Relaxed structures: P21/c HfO2(10-1) on Fm-3m Rb2PtCl6(110)

2 cells of HfO2(10-1) on 1 of Rb2PtCl6(110), with [101] along [1-10]; the film is strained by +3.8% and −4.9% in the plane and +1.3% along its normal. The learned potential PET-MAD placed the film on the substrate, for up to three pairs of terminations. DFT then relaxed up to 6 Å on each side of the interface, with the rest of the substrate held and the rest of the film rigid, and the same atoms of each slab alone.

The interface (36 Cl, 40 Hf, 80 O, 6 Pt and 12 Rb atoms), relaxed in r2SCAN+rVV10:
174
Lattice="6.9548 0 0 0 9.8356 0 0 0 56" pbc="T T F"
Cl 1.808 4.913 7.237
Cl 5.142 4.918 7.231
Cl 3.479 2.581 8.863
Pt 3.477 4.92 8.857
Cl 3.475 7.259 8.856
Rb 0.002 2.614 8.964
Rb 0.001 7.222 8.966
Cl 1.841 4.918 10.54
Cl 5.117 4.92 10.536
Cl 1.637 0 10.649
Cl 5.317 9.834 10.652
Pt 0 0.002 12.322
Cl 0 2.335 12.338
Rb 3.478 2.467 12.34
Rb 3.479 7.368 12.338
Cl 0.001 7.504 12.34
Cl 1.65 0 13.978
Cl 5.305 0 13.978
Cl 1.828 4.918 14.156
Cl 5.127 4.918 14.156
Rb 0 2.459 15.806
Cl 3.477 2.585 15.806
Pt 3.477 4.918 15.806
Cl 3.477 7.251 15.806
Rb 0 7.377 15.806
Cl 1.828 4.918 17.455
Cl 5.127 4.918 17.455
Cl 1.65 0 17.633
Cl 5.305 0 17.633
Pt 0 0 19.283
Cl 0 2.333 19.283
Rb 3.477 2.459 19.283
Rb 3.477 7.377 19.283
Cl 0 7.503 19.283
Cl 1.65 0 20.933
Cl 5.305 0 20.933
Cl 1.828 4.918 21.111
Cl 5.127 4.918 21.111
Cl 3.484 2.596 22.744
Cl 3.47 7.262 22.728
Rb 0.04 7.365 22.737
Rb 6.951 2.414 22.752
Pt 3.477 4.933 22.756
Cl 1.818 4.942 24.407
Cl 5.143 4.957 24.395
Cl 5.36 9.581 24.559
Cl 1.635 9.823 24.788
Rb 3.407 2.437 26.087
Cl 6.693 2.397 26.085
Rb 3.558 7.301 26.218
Pt 6.842 0.086 26.35
Cl 0.178 7.638 26.817
Cl 4.921 0.059 27.701
Cl 1.464 0.543 27.988
O 3.171 2.78 28.771
O 3.108 7.466 28.857
Hf 1.258 3.027 29.695
O 6.051 6.871 29.736
Hf 1.259 7.985 29.653
O 6.114 1.978 29.811
O 6.629 4.345 29.925
Hf 4.611 3.291 30.125
Hf 4.584 8.203 30.088
O 6.61 9.21 30.106
O 2.616 9.198 30.534
O 2.591 4.247 30.583
O 1.407 1.76 31.118
O 1.38 6.685 31.083
Hf 6.38 5.808 31.443
Hf 6.37 0.857 31.493
O 4.225 2.007 31.672
O 4.223 6.927 31.674
O 4.794 4.489 31.909
O 4.751 9.409 31.941
Hf 2.737 5.483 32.131
Hf 2.755 0.542 32.152
O 0.812 4.703 32.578
O 0.839 9.632 32.613
O 6.459 2.232 33.05
O 6.46 7.153 33.024
Hf 4.565 3.019 33.571
Hf 4.565 7.931 33.567
O 2.448 6.907 33.749
O 2.46 1.992 33.751
O 3.015 4.409 33.926
O 3.017 9.314 33.952
Hf 0.881 3.365 34.072
Hf 0.88 8.276 34.082
O 5.911 4.127 34.622
O 5.911 9.045 34.622
O 4.653 1.674 35.051
O 4.653 6.592 35.051
Hf 2.718 0.917 35.57
Hf 2.718 5.835 35.57
O 0.625 1.951 35.744
O 0.625 6.869 35.744
O 1.176 4.446 35.923
O 1.176 9.364 35.923
Hf 6.038 0.56 36.099
Hf 6.038 5.478 36.099
O 4.102 4.724 36.619
O 4.102 9.641 36.619
O 2.843 2.269 37.047
O 2.843 7.187 37.047
Hf 0.91 3.018 37.571
Hf 0.91 7.935 37.571
O 5.777 1.987 37.748
O 5.777 6.905 37.748
O 6.318 4.409 37.922
O 6.318 9.327 37.922
Hf 4.227 3.378 38.098
Hf 4.227 8.296 38.098
O 2.295 4.127 38.624
O 2.295 9.045 38.624
O 1.036 1.674 39.052
O 1.036 6.592 39.052
Hf 6.057 0.917 39.571
Hf 6.057 5.835 39.571
O 3.963 1.951 39.745
O 3.963 6.869 39.745
O 4.514 4.446 39.925
O 4.514 9.364 39.925
Hf 2.421 0.56 40.1
Hf 2.421 5.478 40.1
O 0.485 4.724 40.62
O 0.485 9.641 40.62
O 6.181 2.269 41.048
O 6.181 7.187 41.048
Hf 4.248 3.018 41.572
Hf 4.248 7.935 41.572
O 2.161 1.987 41.749
O 2.161 6.905 41.749
O 2.702 4.409 41.923
O 2.702 9.327 41.923
Hf 0.611 3.378 42.1
Hf 0.611 8.296 42.1
O 5.633 4.127 42.625
O 5.633 9.045 42.625
O 4.375 1.674 43.054
O 4.375 6.592 43.054
Hf 2.461 0.899 43.603
Hf 2.461 5.817 43.603
O 0.332 1.949 43.741
O 0.332 6.867 43.741
O 0.875 4.452 43.914
O 0.875 9.37 43.914
Hf 5.725 0.559 44.106
Hf 5.725 5.476 44.106
O 3.846 4.669 44.618
O 3.846 9.587 44.618
O 2.508 2.205 45.144
O 2.508 7.122 45.144
Hf 0.59 3.026 45.524
Hf 0.59 7.944 45.524
O 5.52 2.023 45.75
O 5.52 6.941 45.75
O 6.068 4.475 46.012
O 6.068 9.393 46.012
Hf 3.93 3.334 46.231
Hf 3.93 8.252 46.231
O 1.961 4.282 46.492
O 1.961 9.2 46.492
O 0.705 1.943 47.192
O 0.705 6.861 47.192
Hf 5.723 0.821 47.587
Hf 5.723 5.738 47.587
O 3.72 1.927 47.758
O 3.72 6.844 47.758
Hf 2.058 0.647 47.912
O 4.184 4.468 47.904
Hf 2.058 5.564 47.912
O 4.184 9.386 47.904
O 0.271 0.154 48.776
O 0.271 5.072 48.776

The strained slab of P21/c HfO2(10-1) alone (40 Hf and 80 O atoms), relaxed in r2SCAN+rVV10:
120
Lattice="6.9548 0 0 0 9.8356 0 0 0 33.6" pbc="T T F"
O 3.064 2.6 6.87
O 3.064 7.518 6.87
O 6.128 2.035 7.744
Hf 1.268 3.092 7.72
O 6.128 6.953 7.744
Hf 1.268 8.01 7.721
O 6.592 4.407 7.88
O 6.592 9.325 7.879
Hf 4.556 3.278 8.053
Hf 4.556 8.196 8.053
O 2.624 4.383 8.462
O 2.624 9.301 8.461
O 1.385 1.827 9.156
O 1.385 6.745 9.156
Hf 6.372 0.875 9.405
Hf 6.373 5.793 9.406
O 4.227 2.012 9.626
O 4.228 6.93 9.626
O 4.778 4.483 9.883
O 4.778 9.401 9.883
Hf 2.751 0.564 10.116
Hf 2.751 5.482 10.116
O 0.828 4.661 10.498
O 0.828 9.579 10.497
O 6.45 2.209 11.018
O 6.45 7.127 11.019
Hf 4.574 3.016 11.533
Hf 4.574 7.934 11.533
O 2.46 1.991 11.723
O 2.46 6.909 11.723
O 3.01 4.403 11.896
O 3.01 9.32 11.896
Hf 0.877 3.355 12.033
Hf 0.877 8.273 12.033
O 5.917 4.126 12.586
O 5.917 9.044 12.586
O 4.658 1.673 13.014
O 4.658 6.591 13.014
Hf 2.724 0.916 13.533
Hf 2.724 5.834 13.533
O 0.63 1.95 13.707
O 0.63 6.868 13.707
O 1.181 4.445 13.887
O 1.181 9.363 13.887
Hf 6.043 0.559 14.062
Hf 6.043 5.477 14.062
O 4.107 4.723 14.582
O 4.107 9.64 14.582
O 2.848 2.268 15.01
O 2.848 7.186 15.01
Hf 0.915 3.017 15.534
Hf 0.915 7.934 15.534
O 5.783 1.986 15.711
O 5.783 6.904 15.711
O 6.324 4.408 15.885
O 6.324 9.326 15.885
Hf 4.232 3.377 16.062
Hf 4.232 8.295 16.062
O 2.3 4.126 16.587
O 2.3 9.044 16.587
O 1.042 1.673 17.016
O 1.042 6.591 17.016
Hf 6.062 0.916 17.535
Hf 6.062 5.834 17.535
O 3.968 1.95 17.708
O 3.968 6.868 17.708
O 4.519 4.445 17.888
O 4.519 9.363 17.888
Hf 2.426 0.559 18.064
Hf 2.426 5.477 18.064
O 0.491 4.723 18.584
O 0.491 9.64 18.584
O 6.186 2.268 19.011
O 6.186 7.186 19.011
Hf 4.254 3.017 19.535
Hf 4.254 7.934 19.535
O 2.166 1.986 19.713
O 2.166 6.904 19.713
O 2.707 4.408 19.887
O 2.707 9.326 19.887
Hf 0.616 3.377 20.063
Hf 0.616 8.295 20.063
O 5.638 4.126 20.588
O 5.638 9.044 20.588
O 4.38 1.673 21.017
O 4.38 6.591 21.017
Hf 2.467 0.898 21.567
Hf 2.467 5.816 21.567
O 0.337 1.948 21.704
O 0.337 6.866 21.704
O 0.881 4.452 21.877
O 0.881 9.369 21.877
Hf 5.73 0.558 22.069
Hf 5.73 5.476 22.069
O 3.852 4.668 22.582
O 3.852 9.586 22.582
O 2.514 2.204 23.107
O 2.514 7.122 23.107
Hf 0.595 3.025 23.487
Hf 0.595 7.943 23.487
O 5.525 2.022 23.714
O 5.525 6.94 23.714
O 6.074 4.474 23.975
O 6.074 9.392 23.975
Hf 3.935 3.334 24.195
Hf 3.935 8.251 24.195
O 1.967 4.282 24.455
O 1.967 9.199 24.455
O 0.71 1.942 25.155
O 0.71 6.86 25.155
Hf 5.728 0.82 25.551
Hf 5.728 5.737 25.551
O 3.725 1.925 25.722
O 3.725 6.843 25.722
Hf 2.063 0.646 25.876
O 4.189 4.467 25.867
Hf 2.063 5.563 25.876
O 4.189 9.385 25.867
O 0.276 0.153 26.739
O 0.276 5.071 26.739
